Relaxed structures: P63/mmc Ti(0001) on P6/mmm Li3N(10-10)

11 cells of Ti(0001) on 6 of Li3N(10-10), with [5-4-10] along [0001]; the film is strained by +4.2% and −2.0% in the plane and −1.1% along its normal. The learned potential PET-MAD placed the film on the substrate, for up to three pairs of terminations. DFT then relaxed up to 6 Å on each side of the interface, with the rest of the substrate held and the rest of the film rigid, and the same atoms of each slab alone.

The interface (Li144N48Ti55), relaxed in r2SCAN+rVV10:
247
Lattice="0 7.7063 0 -10.8318 0 0 0 0 48" pbc="T T F"
Li -10.829 1.922 6.65
Li -7.218 1.922 6.65
Li -3.608 1.922 6.65
Li -10.829 5.775 6.65
Li -7.218 5.775 6.65
Li -3.608 5.775 6.65
Li -9.023 -0.001 7.65
Li -5.412 -0.001 7.65
Li -1.801 -0.001 7.65
Li -9.023 3.852 7.65
Li -5.412 3.852 7.65
Li -1.801 3.852 7.65
N -9.027 1.925 7.703
N -5.417 1.925 7.703
N -1.806 1.925 7.703
N -9.027 5.778 7.703
N -5.417 5.778 7.703
N -1.806 5.778 7.703
Li -7.224 1.924 8.739
Li -3.614 1.924 8.739
Li -0.003 1.924 8.739
Li -7.224 5.777 8.739
Li -3.614 5.777 8.739
Li -0.003 5.777 8.739
Li -9.032 1.928 9.762
Li -5.422 1.928 9.762
Li -1.811 1.928 9.762
Li -9.032 5.781 9.762
Li -5.422 5.781 9.762
Li -1.811 5.781 9.762
Li -7.221 0.002 10.803
Li -3.61 0.002 10.803
Li 0.001 0.002 10.803
N -7.222 1.928 10.802
N -3.611 1.928 10.802
N 0 1.928 10.802
Li -7.221 3.855 10.803
Li -3.61 3.855 10.803
Li 0.001 3.855 10.803
N -7.222 5.781 10.802
N -3.611 5.781 10.802
N 0 5.781 10.802
Li -9.027 1.927 11.828
Li -5.416 1.927 11.828
Li -1.805 1.927 11.828
Li -9.027 5.78 11.828
Li -5.416 5.78 11.828
Li -1.805 5.78 11.828
Li -7.221 1.927 12.87
Li -3.611 1.927 12.87
Li 0 1.927 12.87
Li -7.221 5.78 12.87
Li -3.611 5.78 12.87
Li 0 5.78 12.87
Li -9.027 0 13.913
Li -5.416 0 13.913
Li -1.805 0 13.913
N -9.027 1.927 13.913
N -5.416 1.927 13.913
N -1.805 1.927 13.913
Li -9.027 3.853 13.913
Li -5.416 3.853 13.913
Li -1.805 3.853 13.913
N -9.027 5.78 13.913
N -5.416 5.78 13.913
N -1.805 5.78 13.913
Li -7.221 1.927 14.955
Li -3.611 1.927 14.955
Li 0 1.927 14.955
Li -7.221 5.78 14.955
Li -3.611 5.78 14.955
Li 0 5.78 14.955
Li -9.027 1.927 15.997
Li -5.416 1.927 15.997
Li -1.805 1.927 15.997
Li -9.027 5.78 15.997
Li -5.416 5.78 15.997
Li -1.805 5.78 15.997
Li -7.221 0 17.039
Li -3.611 0 17.039
Li 0 0 17.039
N -7.221 1.927 17.039
N -3.611 1.927 17.039
N 0 1.927 17.039
Li -7.221 3.853 17.039
Li -3.611 3.853 17.039
Li 0 3.853 17.039
N -7.221 5.78 17.039
N -3.611 5.78 17.039
N 0 5.78 17.039
Li -9.027 1.927 18.082
Li -5.416 1.927 18.082
Li -1.805 1.927 18.082
Li -9.027 5.78 18.082
Li -5.416 5.78 18.082
Li -1.805 5.78 18.082
Li -7.221 1.927 19.124
Li -3.611 1.927 19.124
Li 0 1.927 19.124
Li -7.221 5.78 19.124
Li -3.611 5.78 19.124
Li 0 5.78 19.124
Li -9.027 0 20.166
Li -5.416 0 20.166
Li -1.805 0 20.166
N -9.027 1.927 20.166
N -5.416 1.927 20.166
N -1.805 1.927 20.166
Li -9.027 3.853 20.166
Li -5.416 3.853 20.166
Li -1.805 3.853 20.166
N -9.027 5.78 20.166
N -5.416 5.78 20.166
N -1.805 5.78 20.166
Li -7.221 1.927 21.209
Li -3.611 1.927 21.209
Li 0 1.927 21.209
Li -7.221 5.78 21.209
Li -3.611 5.78 21.209
Li 0 5.78 21.209
Li -9.027 1.927 22.251
Li -5.416 1.927 22.251
Li -1.805 1.927 22.251
Li -9.027 5.78 22.251
Li -5.416 5.78 22.251
Li -1.805 5.78 22.251
Li -7.221 0 23.293
Li -3.611 0 23.293
Li 0 0 23.293
N -7.221 1.927 23.293
N -3.611 1.927 23.293
N 0 1.927 23.293
Li -7.221 3.853 23.293
Li -3.611 3.853 23.293
Li 0 3.853 23.293
N -7.221 5.78 23.293
N -3.611 5.78 23.293
N 0 5.78 23.293
Li -9.027 1.927 24.336
Li -5.416 1.927 24.336
Li -1.805 1.927 24.336
Li -9.027 5.78 24.336
Li -5.416 5.78 24.336
Li -1.805 5.78 24.336
Li -7.221 1.927 25.378
Li -3.611 1.927 25.378
Li 0 1.927 25.378
Li -7.221 5.78 25.378
Li -3.611 5.78 25.378
Li 0 5.78 25.378
Li -9.162 0.018 26.289
Li -5.183 0.018 26.261
N -1.804 1.918 26.349
Li -9.249 3.885 26.322
Li -5.208 3.883 26.304
N -5.466 1.945 26.386
N -8.965 1.954 26.364
Li -1.827 3.853 26.393
N -9.03 5.806 26.355
N -5.411 5.81 26.357
N -1.849 5.774 26.382
Li -1.835 7.692 26.398
Li -7.072 0.858 27.441
Li -7.268 2.909 27.363
Li -0.058 5.91 27.382
Li -6.902 5.784 27.645
Li -3.194 1.891 27.726
Li -0.366 1.912 27.698
Li -3.914 5.872 27.667
Li -9.048 1.859 28.309
Li -9.021 5.818 28.345
Li -5.353 2.106 28.367
Li -1.84 5.637 28.451
N -7.183 1.891 29.077
N -0.027 5.857 29.242
Li -4.676 0.093 29.707
Li -10.519 3.97 29.665
Li -5.499 5.44 29.735
Li -10.738 0.026 29.821
N -3.63 1.813 29.808
N -10.609 1.989 29.764
Li -7.548 3.75 29.805
N -7.444 5.73 29.76
N -3.566 6.003 29.789
Li -2.444 7.699 29.758
Li -1.702 2.409 29.854
Li -7.273 0.012 29.965
Li -3.629 3.907 30.146
Li -8.62 1.775 30.374
Li -9.398 5.992 30.438
Li -5.93 2.177 30.548
Li -1.239 5.603 30.663
Ti -3.474 1.589 31.738
Ti -10.722 2.081 31.71
Ti -7.242 5.585 31.689
Ti -3.78 6.225 31.709
Ti -6.024 0.308 32.719
Ti -10.059 4.7 32.676
Ti -8.976 7.692 32.742
Ti -7.887 2.683 32.763
Ti -5.132 3.903 32.793
Ti -2.076 4.002 32.795
Ti -1.212 7.438 32.802
Ti -4.564 1.484 34.627
Ti -9.764 2.771 34.644
Ti -8.472 5.603 34.607
Ti -2.951 6.861 34.556
Ti -1.698 1.944 34.721
Ti -5.672 6.164 34.76
Ti -7.643 0.749 34.893
Ti -0.745 5.043 34.872
Ti -10.567 0.016 34.978
Ti -6.66 3.499 34.965
Ti -3.679 4.193 34.97
Ti -5.97 0.336 37.062
Ti -3.016 1.036 37.062
Ti -0.062 1.737 37.062
Ti -7.939 2.438 37.062
Ti -4.985 3.138 37.062
Ti -2.031 3.839 37.062
Ti -9.909 4.539 37.062
Ti -6.955 5.24 37.062
Ti -4.001 5.94 37.062
Ti -1.047 6.641 37.062
Ti -8.924 7.342 37.062
Ti -7.695 0.678 39.394
Ti -4.741 1.379 39.394
Ti -1.786 2.079 39.394
Ti -9.664 2.78 39.394
Ti -6.71 3.481 39.394
Ti -3.756 4.181 39.394
Ti -0.802 4.882 39.394
Ti -8.679 5.582 39.394
Ti -5.725 6.283 39.394
Ti -2.771 6.983 39.394
Ti -10.649 7.684 39.394
Ti -6.009 0.294 41.548
Ti -3.055 0.995 41.548
Ti -0.101 1.695 41.548
Ti -7.978 2.396 41.548
Ti -5.024 3.096 41.548
Ti -2.07 3.797 41.548
Ti -9.948 4.498 41.548
Ti -6.994 5.198 41.548
Ti -4.039 5.899 41.548
Ti -1.085 6.599 41.548
Ti -8.963 7.3 41.548

The strained slab of P63/mmc Ti(0001) alone (Ti55), relaxed in r2SCAN+rVV10:
55
Lattice="0 7.7063 0 -10.8318 0 0 0 0 22.4" pbc="T T F"
Ti -5.979 0.361 6.737
Ti -3.022 1.063 6.742
Ti -0.07 1.764 6.737
Ti -7.946 2.464 6.742
Ti -4.994 3.163 6.737
Ti -2.038 3.866 6.741
Ti -9.918 4.565 6.737
Ti -6.962 5.267 6.74
Ti -4.008 5.967 6.741
Ti -1.053 6.668 6.739
Ti -8.93 7.369 6.74
Ti -10.637 0.019 8.874
Ti -7.684 0.716 8.876
Ti -4.731 1.417 8.873
Ti -1.776 2.118 8.876
Ti -9.654 2.82 8.873
Ti -6.698 3.52 8.876
Ti -3.746 4.219 8.874
Ti -0.79 4.922 8.877
Ti -8.671 5.62 8.874
Ti -5.715 6.324 8.876
Ti -2.759 7.022 8.876
Ti -5.976 0.38 11.201
Ti -3.022 1.08 11.201
Ti -0.068 1.781 11.201
Ti -7.946 2.481 11.201
Ti -4.992 3.182 11.201
Ti -2.038 3.883 11.201
Ti -9.915 4.583 11.201
Ti -6.961 5.284 11.201
Ti -4.007 5.984 11.201
Ti -1.053 6.685 11.201
Ti -8.931 7.386 11.201
Ti -10.655 0.022 13.534
Ti -7.701 0.722 13.534
Ti -4.747 1.423 13.534
Ti -1.793 2.123 13.534
Ti -9.671 2.824 13.534
Ti -6.716 3.525 13.534
Ti -3.762 4.225 13.534
Ti -0.808 4.926 13.534
Ti -8.686 5.626 13.534
Ti -5.732 6.327 13.534
Ti -2.777 7.027 13.534
Ti -6.015 0.338 15.687
Ti -3.061 1.039 15.687
Ti -0.107 1.739 15.687
Ti -7.984 2.44 15.687
Ti -5.03 3.14 15.687
Ti -2.076 3.841 15.687
Ti -9.954 4.542 15.687
Ti -7 5.242 15.687
Ti -4.046 5.943 15.687
Ti -1.091 6.643 15.687
Ti -8.969 7.344 15.687
